Relaxed structures from a DFT study of Si substituting for Ir at the metastable form of the coincidence interface of IrAl(110) with O-terminated α-quartz SiO2(0001)

They can include metastable forms and reference structures, such as a clean host or a free molecule. Learned potentials proposed many of the starting structures, and made any amorphous part.

A slab (Al63Ir62O72Si31), relaxed in r2SCAN with the first 38 atoms held:
228
Lattice="0 8.4671 0 -14.9678 0 0 0 0 36.99" pbc="T T F"
Si -12.256 1.557 15.006
Si -9.775 5.786 15.06
Si -14.774 5.717 15.226
Si -7.332 1.705 15.258
Si -2.222 1.683 15.301
Si -4.748 5.97 15.283
O -13.635 0.93 15.491
O -1.036 4.882 15.821
O -11.019 5.281 15.92
O -5.954 1.797 16.132
O -8.52 5.962 16.1
O -3.39 6.124 16.163
O -8.517 1.455 16.341
O -11.308 1.643 16.339
O -3.344 1.231 16.429
O -0.981 1.627 16.401
O -5.862 5.511 16.428
O -13.757 5.891 16.5
Al -14.227 0.885 17.113
Al -2.142 5.131 17.144
Al -4.931 0.855 17.307
Al -7.631 5.021 17.32
Al -10.831 0.613 17.726
Al -10.921 5.033 17.654
Al -1.972 0.691 17.846
Al -7.91 0.736 17.88
Al -13.835 4.81 17.919
Ir -12.252 2.88 18.032
Al -4.904 4.964 17.968
Ir -9.26 7.102 18.038
Ir -6.34 2.924 18.108
Ir -0.523 2.973 18.095
Ir -9.247 3.054 18.079
Ir -3.344 3.057 18.126
Ir -12.515 7.248 18.087
Ir -3.443 7.165 18.106
Ir -0.326 7.245 18.101
Ir -6.288 7.28 18.102
O -8.824 2.951 6.51
O -11.393 7.229 6.538
O -6.108 7.232 6.504
O -13.981 2.895 6.642
O -3.602 3.053 6.625
O -1.385 7.304 6.617
O -4.644 2.23 7.545
O -7.114 6.484 7.523
O -12.215 6.389 7.645
O -2.3 6.432 7.62
O -9.7 2.217 7.651
O -14.852 2.112 7.751
Si -8.729 3.464 8.04
Si -11.306 7.662 8.093
Si -6.168 7.698 8.05
Si -13.903 3.36 8.189
Si -3.753 3.428 8.19
Si -1.388 7.65 8.196
O -6.807 0.617 8.499
O -9.347 4.85 8.512
O -12.014 0.507 8.649
O -14.563 4.719 8.695
O -4.456 4.769 8.684
O -2.091 0.486 8.783
O -7.457 3.131 8.977
O -9.996 7.359 8.99
O -12.627 3.031 9.117
O -5.002 7.327 9.103
O -0.151 7.267 9.156
O -2.622 3.031 9.271
Si -6.963 1.739 9.64
Si -9.468 5.979 9.653
Si -12.074 1.657 9.775
Si -14.565 5.891 9.801
Si -4.51 5.944 9.781
Si -2.114 1.632 9.911
O -10.607 1.929 10.392
O -5.559 2.007 10.404
O -13.08 6.162 10.367
O -8.037 6.237 10.367
O -3.054 6.187 10.442
O -0.652 1.863 10.549
O -8.056 1.228 10.71
O -10.541 5.471 10.751
O -13.096 1.179 10.941
O -0.589 5.447 11.013
O -5.55 5.532 10.951
O -3.148 1.183 11.081
Si -9.486 1.392 11.43
Si -11.978 5.676 11.451
Si -7.045 5.705 11.532
Si -4.632 1.499 11.632
Si -2.057 5.717 11.627
Si -14.518 1.444 11.66
O -9.901 8.417 12.017
O -12.434 4.271 12.088
O -7.539 4.275 12.091
O -5.274 0.184 12.308
O -2.623 4.381 12.339
O -0.02 0.107 12.433
O -9.353 2.455 12.637
O -11.878 6.8 12.604
O -14.396 2.65 12.726
O -2 6.88 12.744
O -4.549 2.643 12.773
O -7.026 6.761 12.763
Si -10.857 7.892 13.215
Si -13.34 3.73 13.31
Si -8.476 3.652 13.254
Si -6.182 7.95 13.445
Si -3.588 3.737 13.457
Si -1.029 7.919 13.506
O -11.647 0.683 13.802
O -9.444 4.783 13.837
O -14.137 4.96 13.962
O -7.188 0.519 14.159
O -1.987 0.581 14.17
O -4.54 4.838 14.159
O -12.411 3.055 14.429
O -9.992 7.245 14.399
O -7.553 3.095 14.464
O -2.667 3.043 14.599
O -5.19 7.35 14.589
O -0.244 7.177 14.692
Ir -9.373 0.667 20.049
Al -13.833 2.766 19.977
Al -10.835 2.793 20.022
Al -10.861 7.017 19.957
Al -1.871 7.021 20.025
Ir -12.334 0.676 20.081
Ir -6.381 0.691 20.111
Ir -3.388 0.685 20.081
Ir -0.397 0.716 20.088
Al -7.861 2.804 20.065
Al -4.871 2.782 20.082
Al -1.898 2.815 20.115
Ir -12.357 4.903 20.052
Ir -9.375 4.92 20.078
Ir -6.384 4.917 20.093
Ir -3.372 4.937 20.132
Ir -0.374 4.91 20.074
Al -13.867 7.043 20.095
Al -7.861 7.012 20.053
Al -4.88 7.045 20.107
Al -13.838 0.693 22.13
Al -10.87 0.679 22.134
Al -7.877 0.681 22.145
Al -1.893 0.69 22.13
Al -13.859 4.907 22.119
Al -10.847 4.913 22.125
Al -4.887 4.918 22.149
Al -4.88 0.686 22.165
Ir -12.351 2.8 22.181
Ir -9.37 2.778 22.184
Ir -6.376 2.797 22.211
Ir -3.392 2.798 22.213
Ir -0.374 2.792 22.195
Al -7.89 4.916 22.15
Al -1.867 4.919 22.156
Ir -12.348 7.01 22.176
Ir -9.375 7.036 22.179
Ir -6.385 7.025 22.201
Ir -3.376 7.031 22.203
Ir -0.388 7.041 22.177
Ir -12.35 0.67 24.281
Ir -9.369 0.67 24.286
Ir -6.382 0.67 24.282
Ir -3.381 0.67 24.283
Ir -0.382 0.671 24.255
Al -13.853 2.791 24.296
Al -10.855 2.786 24.313
Al -7.874 2.791 24.293
Al -4.876 2.789 24.345
Al -1.883 2.791 24.291
Ir -12.346 4.901 24.272
Ir -9.373 4.905 24.276
Ir -6.377 4.907 24.284
Ir -3.385 4.905 24.273
Ir -0.376 4.914 24.261
Al -13.846 7.027 24.26
Al -10.849 7.028 24.284
Al -7.882 7.028 24.301
Al -4.888 7.027 24.291
Al -1.883 7.029 24.282
Ir -3.389 7.035 26.35
Ir -0.352 7.018 26.334
Al -13.877 0.699 26.367
Al -7.859 0.671 26.446
Al -4.916 0.688 26.413
Al -1.848 0.672 26.384
Ir -12.359 2.779 26.416
Ir -9.34 2.785 26.391
Ir -6.404 2.789 26.395
Ir -3.35 2.777 26.414
Ir -0.399 2.809 26.378
Al -13.817 4.888 26.364
Al -10.877 4.904 26.429
Al -7.878 4.923 26.396
Al -4.862 4.899 26.413
Al -1.911 4.916 26.366
Ir -12.37 7.032 26.379
Ir -9.386 7.038 26.381
Ir -6.371 7.035 26.378
Al -10.852 0.682 26.453
Ir -3.378 0.646 28.414
Ir -9.34 4.97 28.428
Ir -6.407 4.964 28.417
Ir -0.363 5.028 28.361
Si -13.84 7.068 28.432
Ir -0.403 0.497 28.455
Ir -12.408 0.64 28.489
Ir -9.379 0.606 28.527
Ir -12.479 4.947 28.526
Ir -3.302 4.941 28.455
Al -1.942 7.013 28.549
Ir -6.305 0.614 28.555
Al -13.983 2.722 28.595
Al -10.789 2.882 28.569
Al -4.912 2.872 28.57
Al -10.867 6.942 28.585
Al -4.862 6.939 28.571
Al -7.854 7.058 28.643
Ir -7.868 2.737 28.86
Ir -1.753 2.782 28.911
Al -10.907 0.669 30.369
Al -1.977 0.974 30.446
Al -7.865 4.534 30.383
Al -1.714 4.626 30.445
Al -4.788 0.636 30.495
Al -13.967 5.016 30.521

A slab (Al63Ir62O72Si31), relaxed in r2SCAN with the first 38 atoms held:
228
Lattice="0 8.4671 0 -14.9678 0 0 0 0 36.99" pbc="T T F"
Si -12.256 1.557 15.006
Si -9.775 5.786 15.06
Si -14.774 5.717 15.226
Si -7.332 1.705 15.258
Si -2.222 1.683 15.301
Si -4.748 5.97 15.283
O -13.635 0.93 15.491
O -1.036 4.882 15.821
O -11.019 5.281 15.92
O -5.954 1.797 16.132
O -8.52 5.962 16.1
O -3.39 6.124 16.163
O -8.517 1.455 16.341
O -11.308 1.643 16.339
O -3.344 1.231 16.429
O -0.981 1.627 16.401
O -5.862 5.511 16.428
O -13.757 5.891 16.5
Al -14.227 0.885 17.113
Al -2.142 5.131 17.144
Al -4.931 0.855 17.307
Al -7.631 5.021 17.32
Al -10.831 0.613 17.726
Al -10.921 5.033 17.654
Al -1.972 0.691 17.846
Al -7.91 0.736 17.88
Al -13.835 4.81 17.919
Ir -12.252 2.88 18.032
Al -4.904 4.964 17.968
Ir -9.26 7.102 18.038
Ir -6.34 2.924 18.108
Ir -0.523 2.973 18.095
Ir -9.247 3.054 18.079
Ir -3.344 3.057 18.126
Ir -12.515 7.248 18.087
Ir -3.443 7.165 18.106
Ir -0.326 7.245 18.101
Ir -6.288 7.28 18.102
O -8.826 2.951 6.509
O -11.393 7.23 6.536
O -6.11 7.23 6.504
O -13.981 2.892 6.641
O -3.604 3.05 6.625
O -1.386 7.302 6.616
O -4.644 2.226 7.546
O -7.115 6.48 7.523
O -9.701 2.215 7.649
O -12.213 6.388 7.644
O -2.3 6.429 7.62
O -14.85 2.109 7.752
Si -8.729 3.462 8.04
Si -11.305 7.661 8.092
Si -6.169 7.694 8.051
Si -13.901 3.359 8.188
Si -3.754 3.425 8.19
Si -1.387 7.648 8.195
O -6.809 0.613 8.501
O -9.348 4.847 8.514
O -12.014 0.505 8.651
O -14.561 4.718 8.693
O -4.457 4.766 8.684
O -2.091 0.484 8.782
O -7.456 3.128 8.976
O -9.994 7.358 8.987
O -12.624 3.03 9.115
O -5.002 7.324 9.102
O -0.149 7.266 9.154
O -2.621 3.028 9.271
Si -6.963 1.737 9.64
Si -9.467 5.979 9.653
Si -12.072 1.657 9.774
Si -14.564 5.89 9.799
Si -4.51 5.941 9.781
Si -2.113 1.63 9.91
O -10.604 1.929 10.39
O -5.557 2.004 10.402
O -13.079 6.161 10.365
O -8.035 6.237 10.365
O -3.054 6.183 10.441
O -0.651 1.86 10.549
O -8.054 1.228 10.713
O -10.539 5.474 10.753
O -13.094 1.182 10.942
O -0.588 5.445 11.011
O -5.549 5.53 10.952
O -3.147 1.18 11.081
Si -9.485 1.392 11.43
Si -11.977 5.677 11.451
Si -7.044 5.705 11.531
Si -4.631 1.499 11.631
Si -2.055 5.718 11.626
Si -14.516 1.445 11.66
O -9.901 8.418 12.017
O -12.431 4.272 12.09
O -7.54 4.276 12.092
O -5.274 0.186 12.311
O -2.618 4.384 12.344
O -0.014 0.109 12.437
O -9.354 2.456 12.636
O -11.879 6.803 12.603
O -14.396 2.654 12.723
O -1.998 6.885 12.738
O -4.547 2.646 12.769
O -7.026 6.762 12.761
Si -10.858 7.892 13.214
Si -13.339 3.731 13.31
Si -8.476 3.652 13.254
Si -6.182 7.95 13.445
Si -3.587 3.738 13.457
Si -1.028 7.921 13.506
O -11.646 0.684 13.802
O -9.444 4.783 13.838
O -14.136 4.961 13.961
O -7.189 0.518 14.16
O -1.986 0.582 14.169
O -4.54 4.838 14.159
O -12.412 3.055 14.429
O -9.993 7.245 14.399
O -7.553 3.094 14.463
O -2.669 3.042 14.6
O -5.19 7.35 14.589
O -0.246 7.177 14.692
Al -13.834 2.767 19.973
Al -10.835 2.794 20.021
Ir -12.357 4.905 20.048
Al -10.862 7.019 19.959
Al -1.87 7.022 20.026
Ir -12.336 0.676 20.076
Ir -9.373 0.668 20.052
Ir -6.382 0.692 20.112
Ir -3.386 0.684 20.081
Ir -0.397 0.716 20.09
Al -7.861 2.807 20.062
Al -4.871 2.783 20.08
Al -1.897 2.816 20.112
Ir -9.377 4.922 20.08
Ir -6.384 4.92 20.095
Ir -3.372 4.94 20.132
Ir -0.375 4.911 20.075
Al -13.87 7.044 20.097
Al -7.862 7.013 20.057
Al -4.879 7.046 20.11
Al -13.84 0.69 22.131
Al -10.878 0.679 22.13
Al -7.878 0.679 22.144
Al -1.888 0.688 22.134
Al -13.861 4.912 22.117
Al -10.851 4.916 22.125
Al -7.89 4.919 22.15
Al -4.875 0.684 22.159
Ir -12.357 2.802 22.167
Ir -9.368 2.78 22.185
Ir -6.379 2.798 22.209
Ir -3.387 2.799 22.205
Ir -0.373 2.791 22.195
Al -4.885 4.921 22.15
Al -1.866 4.922 22.157
Ir -12.349 7.014 22.173
Ir -9.379 7.036 22.191
Ir -6.385 7.024 22.209
Ir -3.372 7.032 22.209
Ir -0.39 7.042 22.184
Ir -12.354 0.675 24.267
Ir -9.375 0.678 24.295
Ir -6.379 0.675 24.284
Ir -3.38 0.672 24.278
Ir -0.378 0.669 24.269
Al -13.86 2.79 24.299
Al -10.873 2.789 24.278
Al -7.872 2.792 24.296
Al -4.863 2.793 24.309
Al -1.873 2.791 24.287
Ir -12.354 4.9 24.253
Ir -9.372 4.902 24.29
Ir -6.382 4.902 24.297
Ir -3.38 4.907 24.272
Ir -0.378 4.912 24.265
Al -13.849 7.029 24.266
Al -10.872 7.03 24.301
Al -7.892 7.027 24.297
Al -4.876 7.025 24.291
Al -1.87 7.028 24.312
Al -13.859 0.689 26.405
Al -10.858 0.676 26.45
Al -7.856 0.657 26.398
Al -4.911 0.683 26.399
Al -1.853 0.668 26.38
Ir -12.339 2.771 26.361
Ir -9.344 2.8 26.402
Ir -6.385 2.799 26.405
Ir -3.363 2.782 26.39
Ir -0.407 2.804 26.385
Al -13.824 4.895 26.366
Al -10.889 4.914 26.399
Al -7.884 4.934 26.426
Al -4.865 4.907 26.402
Al -1.902 4.922 26.377
Ir -12.373 7.038 26.361
Ir -9.379 7.033 26.416
Ir -6.385 7.021 26.387
Ir -3.402 7.039 26.357
Ir -0.338 7.017 26.38
Ir -3.411 0.591 28.404
Ir -0.423 0.671 28.448
Si -7.834 2.721 28.447
Ir -12.419 4.815 28.439
Ir -0.37 4.914 28.383
Ir -3.351 5.04 28.441
Ir -9.31 0.749 28.514
Ir -6.319 0.741 28.54
Ir -12.328 0.77 28.502
Ir -6.411 4.842 28.496
Ir -9.375 4.898 28.494
Al -13.936 2.759 28.604
Al -10.892 2.87 28.603
Al -4.708 2.875 28.605
Al -11.027 6.941 28.575
Al -4.927 6.965 28.568
Al -1.799 7.038 28.555
Al -7.862 7.098 28.583
Ir -13.833 7.103 28.821
Ir -1.937 2.789 28.868
Al -10.836 0.677 30.387
Al -2.025 0.986 30.446
Al -1.846 4.611 30.389
Al -7.903 4.794 30.374
Al -13.88 5.355 30.414
Al -4.793 0.63 30.512

A slab (Al63Ir62O72Si31), relaxed in r2SCAN with the first 38 atoms held:
228
Lattice="0 8.4671 0 -14.9678 0 0 0 0 36.99" pbc="T T F"
Si -12.256 1.557 15.006
Si -9.775 5.786 15.06
Si -14.774 5.717 15.226
Si -7.332 1.705 15.258
Si -2.222 1.683 15.301
Si -4.748 5.97 15.283
O -13.635 0.93 15.491
O -1.036 4.882 15.821
O -11.019 5.281 15.92
O -5.954 1.797 16.132
O -8.52 5.962 16.1
O -3.39 6.124 16.163
O -8.517 1.455 16.341
O -11.308 1.643 16.339
O -3.344 1.231 16.429
O -0.981 1.627 16.401
O -5.862 5.511 16.428
O -13.757 5.891 16.5
Al -14.227 0.885 17.113
Al -2.142 5.131 17.144
Al -4.931 0.855 17.307
Al -7.631 5.021 17.32
Al -10.831 0.613 17.726
Al -10.921 5.033 17.654
Al -1.972 0.691 17.846
Al -7.91 0.736 17.88
Al -13.835 4.81 17.919
Ir -12.252 2.88 18.032
Al -4.904 4.964 17.968
Ir -9.26 7.102 18.038
Ir -6.34 2.924 18.108
Ir -0.523 2.973 18.095
Ir -9.247 3.054 18.079
Ir -3.344 3.057 18.126
Ir -12.515 7.248 18.087
Ir -3.443 7.165 18.106
Ir -0.326 7.245 18.101
Ir -6.288 7.28 18.102
O -8.825 2.951 6.511
O -11.393 7.23 6.539
O -6.11 7.231 6.506
O -13.981 2.893 6.643
O -3.605 3.049 6.628
O -1.386 7.302 6.618
O -4.644 2.227 7.55
O -7.114 6.481 7.525
O -12.214 6.389 7.646
O -2.299 6.431 7.623
O -9.7 2.216 7.652
O -14.85 2.111 7.753
Si -8.729 3.463 8.042
Si -11.305 7.662 8.095
Si -6.169 7.695 8.053
Si -13.901 3.36 8.19
Si -3.754 3.426 8.193
Si -1.387 7.649 8.197
O -6.809 0.614 8.503
O -9.348 4.848 8.515
O -12.013 0.506 8.652
O -14.56 4.719 8.695
O -4.457 4.767 8.686
O -2.09 0.485 8.784
O -7.457 3.129 8.978
O -9.994 7.359 8.99
O -12.624 3.031 9.117
O -5.002 7.325 9.104
O -0.149 7.267 9.156
O -2.621 3.03 9.273
Si -6.963 1.738 9.642
Si -9.467 5.979 9.655
Si -12.072 1.657 9.776
Si -14.563 5.891 9.801
Si -4.51 5.942 9.783
Si -2.113 1.631 9.912
O -10.604 1.93 10.392
O -5.557 2.006 10.403
O -13.078 6.162 10.367
O -8.034 6.237 10.367
O -3.053 6.185 10.442
O -0.651 1.862 10.55
O -8.053 1.229 10.716
O -10.539 5.473 10.754
O -13.094 1.182 10.944
O -0.587 5.446 11.013
O -5.549 5.531 10.954
O -3.147 1.181 11.082
Si -9.485 1.392 11.431
Si -11.977 5.677 11.452
Si -7.044 5.705 11.533
Si -4.631 1.498 11.632
Si -2.055 5.717 11.627
Si -14.516 1.445 11.661
O -9.902 8.417 12.017
O -12.433 4.271 12.089
O -7.54 4.275 12.092
O -5.274 0.185 12.309
O -2.621 4.382 12.342
O -0.017 0.108 12.435
O -9.354 2.455 12.639
O -11.879 6.801 12.605
O -14.396 2.652 12.726
O -1.999 6.882 12.742
O -4.548 2.644 12.771
O -7.026 6.76 12.764
Si -10.858 7.892 13.215
Si -13.34 3.731 13.311
Si -8.477 3.652 13.255
Si -6.182 7.95 13.445
Si -3.587 3.737 13.457
Si -1.028 7.92 13.506
O -11.647 0.684 13.802
O -9.444 4.784 13.837
O -14.136 4.961 13.961
O -7.189 0.519 14.159
O -1.986 0.582 14.169
O -4.54 4.839 14.159
O -12.412 3.056 14.43
O -9.993 7.246 14.4
O -7.553 3.095 14.465
O -2.668 3.043 14.6
O -5.19 7.351 14.59
O -0.245 7.177 14.693
Ir -9.37 0.667 20.047
Al -13.837 2.769 19.974
Al -10.835 2.795 20.017
Ir -12.359 4.905 20.048
Al -10.861 7.018 19.959
Al -1.874 7.021 20.027
Ir -12.336 0.675 20.07
Ir -6.379 0.692 20.109
Ir -3.39 0.686 20.082
Ir -0.401 0.717 20.081
Al -7.856 2.808 20.063
Al -4.87 2.785 20.084
Al -1.902 2.819 20.114
Ir -9.376 4.922 20.077
Ir -6.379 4.921 20.097
Ir -3.374 4.939 20.139
Ir -0.379 4.912 20.071
Al -13.872 7.041 20.096
Al -7.859 7.012 20.058
Al -4.878 7.046 20.112
Al -13.845 0.691 22.116
Al -10.869 0.677 22.119
Al -7.868 0.682 22.147
Al -1.894 0.69 22.127
Al -13.872 4.911 22.127
Al -10.857 4.918 22.127
Al -7.887 4.922 22.147
Al -4.884 0.688 22.166
Ir -12.355 2.802 22.159
Ir -9.368 2.782 22.17
Ir -6.373 2.804 22.209
Ir -3.393 2.801 22.216
Ir -0.38 2.8 22.18
Al -4.873 4.923 22.172
Al -1.869 4.922 22.173
Ir -12.352 7.011 22.168
Ir -9.376 7.036 22.18
Ir -6.379 7.027 22.207
Ir -3.376 7.034 22.215
Ir -0.396 7.036 22.173
Ir -12.346 0.67 24.238
Ir -0.385 0.673 24.218
Ir -9.37 0.668 24.27
Ir -6.373 0.678 24.288
Ir -3.389 0.677 24.28
Al -13.855 2.796 24.267
Al -10.853 2.79 24.275
Al -7.879 2.792 24.27
Al -1.885 2.8 24.292
Ir -12.367 4.898 24.267
Ir -9.374 4.912 24.265
Ir -6.377 4.917 24.286
Ir -3.367 4.908 24.316
Ir -0.387 4.91 24.282
Al -13.861 7.018 24.258
Al -10.875 7.024 24.297
Al -7.874 7.039 24.306
Al -4.874 7.03 24.316
Al -1.878 7.021 24.304
Al -4.867 2.801 24.355
Al -13.832 0.671 26.323
Al -1.894 0.672 26.345
Ir -12.342 2.756 26.341
Ir -0.389 2.773 26.317
Ir -0.365 7.048 26.34
Al -10.851 0.668 26.423
Al -7.871 0.672 26.442
Ir -9.346 2.783 26.365
Ir -6.429 2.793 26.368
Ir -3.355 2.773 26.432
Al -10.899 4.906 26.385
Al -7.881 4.933 26.383
Al -4.87 4.919 26.412
Ir -12.392 7.038 26.361
Ir -9.388 7.042 26.375
Ir -3.361 7.035 26.384
Ir -6.362 7.058 26.386
Al -4.875 0.684 26.465
Al -13.895 4.911 26.461
Al -1.824 4.883 26.587
Ir -0.378 0.721 28.325
Ir -12.404 4.795 28.436
Ir -9.367 4.986 28.387
Ir -6.448 5.041 28.413
Ir -12.386 0.64 28.489
Ir -9.402 0.611 28.531
Ir -6.323 0.649 28.547
Ir -3.27 0.704 28.514
Al -13.775 2.691 28.48
Al -5.082 2.907 28.48
Ir -3.484 4.959 28.499
Al -10.97 6.922 28.548
Al -10.769 2.827 28.552
Al -1.791 6.948 28.568
Al -7.884 7.086 28.638
Al -4.827 7.064 28.643
Ir -7.907 2.796 28.817
Ir -1.323 3.281 28.845
Ir -14.144 6.816 28.77
Si -14.734 4.798 29.421
Al -14.071 0.119 30.432
Al -10.907 0.618 30.429
Al -4.78 1.124 30.429
Al -1.581 1.323 30.395
Al -3.268 3.386 30.428
Al -7.907 4.584 30.357

A slab (Al63Ir62O72Si31), relaxed in r2SCAN with the first 38 atoms held:
228
Lattice="0 8.4671 0 -14.9678 0 0 0 0 36.99" pbc="T T F"
Si -12.256 1.557 15.006
Si -9.775 5.786 15.06
Si -14.774 5.717 15.226
Si -7.332 1.705 15.258
Si -2.222 1.683 15.301
Si -4.748 5.97 15.283
O -13.635 0.93 15.491
O -1.036 4.882 15.821
O -11.019 5.281 15.92
O -5.954 1.797 16.132
O -8.52 5.962 16.1
O -3.39 6.124 16.163
O -8.517 1.455 16.341
O -11.308 1.643 16.339
O -3.344 1.231 16.429
O -0.981 1.627 16.401
O -5.862 5.511 16.428
O -13.757 5.891 16.5
Al -14.227 0.885 17.113
Al -2.142 5.131 17.144
Al -4.931 0.855 17.307
Al -7.631 5.021 17.32
Al -10.831 0.613 17.726
Al -10.921 5.033 17.654
Al -1.972 0.691 17.846
Al -7.91 0.736 17.88
Al -13.835 4.81 17.919
Ir -12.252 2.88 18.032
Al -4.904 4.964 17.968
Ir -9.26 7.102 18.038
Ir -6.34 2.924 18.108
Ir -0.523 2.973 18.095
Ir -9.247 3.054 18.079
Ir -3.344 3.057 18.126
Ir -12.515 7.248 18.087
Ir -3.443 7.165 18.106
Ir -0.326 7.245 18.101
Ir -6.288 7.28 18.102
O -8.825 2.953 6.507
O -11.39 7.237 6.533
O -6.116 7.223 6.507
O -13.978 2.892 6.64
O -3.606 3.045 6.627
O -1.387 7.294 6.617
O -7.116 6.474 7.53
O -9.7 2.212 7.645
O -4.642 2.222 7.55
O -12.212 6.392 7.637
O -2.298 6.424 7.626
O -14.847 2.11 7.752
Si -8.73 3.458 8.04
Si -11.302 7.662 8.091
Si -6.17 7.689 8.053
Si -13.897 3.359 8.187
Si -3.752 3.422 8.192
Si -1.386 7.645 8.195
O -6.81 0.607 8.503
O -9.352 4.839 8.52
O -12.01 0.503 8.655
O -14.556 4.718 8.692
O -4.456 4.762 8.687
O -2.088 0.484 8.778
O -7.456 3.123 8.974
O -9.99 7.355 8.984
O -12.62 3.03 9.113
O -5 7.322 9.102
O -0.146 7.266 9.153
O -2.617 3.028 9.27
Si -6.961 1.734 9.64
Si -9.466 5.977 9.654
Si -12.068 1.658 9.775
Si -14.561 5.89 9.798
Si -4.508 5.939 9.781
Si -2.111 1.627 9.908
O -10.6 1.932 10.389
O -5.555 2.004 10.401
O -13.076 6.162 10.365
O -8.033 6.236 10.364
O -3.053 6.183 10.442
O -0.649 1.855 10.548
O -8.05 1.228 10.716
O -10.536 5.478 10.757
O -13.09 1.186 10.944
O -0.585 5.445 11.009
O -5.548 5.529 10.952
O -3.146 1.178 11.078
Si -9.483 1.393 11.43
Si -11.976 5.679 11.452
Si -7.043 5.705 11.531
Si -4.629 1.499 11.629
Si -2.052 5.719 11.626
Si -14.513 1.446 11.66
O -9.903 8.418 12.015
O -12.432 4.273 12.089
O -7.539 4.276 12.093
O -5.272 0.188 12.312
O -2.614 4.386 12.347
O -0.008 0.11 12.439
O -9.353 2.455 12.638
O -11.882 6.804 12.605
O -14.398 2.657 12.722
O -1.994 6.888 12.735
O -4.543 2.648 12.764
O -7.025 6.764 12.759
Si -10.857 7.893 13.214
Si -13.339 3.732 13.309
Si -8.476 3.652 13.255
Si -6.181 7.951 13.445
Si -3.585 3.739 13.456
Si -1.024 7.923 13.506
O -11.644 0.684 13.804
O -9.444 4.781 13.839
O -14.136 4.961 13.962
O -7.189 0.518 14.16
O -1.983 0.584 14.167
O -4.54 4.839 14.159
O -12.412 3.055 14.427
O -9.991 7.244 14.397
O -7.551 3.095 14.464
O -2.671 3.043 14.602
O -5.19 7.35 14.589
O -0.246 7.177 14.693
Ir -9.373 0.669 20.043
Al -13.834 2.767 19.975
Al -10.837 2.794 20.02
Ir -12.358 4.906 20.049
Al -10.863 7.019 19.957
Al -1.869 7.022 20.029
Ir -12.338 0.676 20.077
Ir -6.378 0.694 20.105
Ir -3.384 0.684 20.085
Ir -0.398 0.716 20.095
Al -7.859 2.806 20.061
Al -4.868 2.783 20.081
Al -1.897 2.817 20.115
Ir -9.376 4.921 20.073
Ir -6.38 4.919 20.092
Ir -3.369 4.94 20.134
Ir -0.374 4.911 20.081
Al -13.87 7.043 20.099
Al -7.859 7.013 20.053
Al -4.876 7.047 20.109
Al -13.841 0.692 22.133
Al -10.871 0.68 22.123
Al -7.872 0.681 22.139
Al -1.89 0.69 22.14
Al -13.858 4.913 22.126
Al -10.849 4.916 22.121
Al -7.889 4.92 22.142
Al -4.881 0.686 22.161
Ir -12.357 2.803 22.169
Ir -9.367 2.781 22.172
Ir -6.377 2.801 22.203
Ir -3.389 2.801 22.211
Ir -0.375 2.794 22.201
Al -4.883 4.923 22.152
Al -1.87 4.924 22.167
Ir -12.348 7.014 22.176
Ir -9.376 7.038 22.172
Ir -6.381 7.025 22.198
Ir -3.372 7.034 22.214
Ir -0.389 7.042 22.193
Ir -12.347 0.679 24.258
Ir -9.368 0.675 24.261
Ir -6.38 0.672 24.275
Ir -3.387 0.675 24.279
Ir -0.38 0.676 24.274
Al -13.855 2.795 24.304
Al -10.858 2.79 24.279
Al -7.868 2.788 24.291
Al -4.883 2.793 24.318
Al -1.882 2.796 24.292
Ir -12.344 4.9 24.263
Ir -9.366 4.903 24.267
Ir -6.383 4.911 24.287
Ir -3.39 4.914 24.287
Ir -0.378 4.913 24.278
Al -13.843 7.029 24.275
Al -10.858 7.029 24.292
Al -7.886 7.032 24.286
Al -4.884 7.033 24.3
Al -1.872 7.033 24.321
Al -13.829 0.687 26.365
Al -10.843 0.678 26.433
Al -7.874 0.679 26.44
Al -4.9 0.684 26.443
Al -1.897 0.678 26.368
Ir -12.334 2.773 26.364
Ir -9.35 2.76 26.362
Ir -6.385 2.766 26.384
Ir -3.388 2.783 26.386
Ir -0.421 2.807 26.394
Al -13.809 4.907 26.37
Al -10.827 4.912 26.41
Al -7.875 4.912 26.407
Al -4.912 4.915 26.42
Al -1.917 4.924 26.379
Ir -12.346 7.049 26.365
Ir -0.333 7.028 26.397
Ir -9.359 7.059 26.369
Ir -6.393 7.061 26.371
Ir -3.403 7.051 26.374
Ir -0.379 0.687 28.381
Ir -12.372 4.809 28.435
Ir -9.318 4.925 28.413
Ir -6.426 4.919 28.416
Ir -0.378 4.928 28.379
Ir -3.365 5.026 28.443
Ir -3.367 0.594 28.507
Ir -12.343 0.795 28.542
Al -13.915 2.803 28.545
Al -1.824 7.04 28.539
Ir -9.435 0.674 28.565
Ir -6.364 0.697 28.554
Al -10.789 2.888 28.599
Al -4.815 2.899 28.566
Al -10.934 6.931 28.57
Al -4.947 6.964 28.574
Al -7.877 2.799 28.686
Al -7.886 7.041 28.691
Ir -1.943 2.81 28.823
Ir -13.775 7.046 28.813
Si -10.862 0.693 30.433
Al -1.847 4.585 30.397
Al -13.867 5.278 30.395
Al -14.019 0.263 30.508
Al -4.857 0.655 30.458
Al -1.715 1.116 30.515
